Relaxed structures from a DFT study of a free-standing (111) film of 5 cation layers cut from polar orthorhombic (Pca21) HfO2; polar axis c, with 1 × (NH2⁻ added on the positive face and H⁺ added on the negative face) per 45 Å² cell

They can include metastable forms, forms that only their symmetry keeps from distorting, and reference structures, such as a clean host or a free molecule. Many lattices were held, and may come from another functional. Learned potentials proposed many of the starting structures, and made any amorphous part.

A film (3 H, 20 Hf, 1 N and 40 O atoms), relaxed in r2SCAN+rVV10:
64
Lattice="7.1084 0 0 3.5377 6.319 0 0 0 30" pbc="T T F"
H 5.625 5.311 7.01
H 5.687 3.684 7.13
N 5.596 4.54 7.671
O 0.747 0.341 8.311
O 8.707 5.653 8.282
O 3.66 2.507 8.443
Hf 3.623 4.828 8.913
Hf 5.254 1.242 9.22
Hf 1.855 1.709 9.218
O 6.863 2.576 9.156
Hf 7.164 4.611 9.311
O 3.358 0.296 9.833
O 9.063 3.703 9.98
O 5.048 4.634 10.283
O 6.32 0.007 10.476
O 4.627 2.034 11.121
O 1.593 1.4 11.219
O 7.227 4.598 11.498
Hf 3.48 0.447 11.974
Hf 5.345 3.68 12.082
Hf 8.795 3.342 12.151
Hf 7.147 0.217 12.278
O 3.355 4.448 12.401
O 6.937 2.277 12.769
O 5.468 5.723 12.958
O 5.143 0.18 13.086
O 2.853 1.98 13.317
O 8.158 4.031 14.09
O 5.147 3.392 14.172
O 7.222 0.282 14.5
Hf 7.004 2.441 14.9
Hf 8.897 5.682 15.02
Hf 5.223 5.317 15.092
Hf 3.576 2.226 15.202
O 3.37 0.125 15.254
O 3.356 4.274 15.716
O 5.435 1.412 15.884
O 1.585 2.152 15.998
O 6.409 3.993 16.259
O 4.622 5.996 17.042
O 8.705 5.42 17.123
O 3.644 2.284 17.429
Hf 3.432 4.447 17.828
Hf 1.793 1.341 17.951
Hf 5.204 1.025 18.08
Hf 7.124 4.251 18.123
O 6.913 2.121 18.173
O 6.888 6.265 18.669
O 8.966 3.417 18.8
O 5.139 4.093 18.906
O 9.986 5.99 19.221
O 1.593 1.132 20.035
O 4.569 1.698 19.997
O 7.2 4.321 20.368
Hf 5.298 3.444 20.825
Hf 3.43 0.091 20.868
Hf 8.683 2.959 20.879
Hf 10.508 6.282 21.116
O 3.288 4.024 21.176
O 6.831 2.109 21.589
O 5.26 5.421 21.641
O 8.663 6.089 21.864
O 2.677 1.625 22.222
H 3.174 1.913 22.99
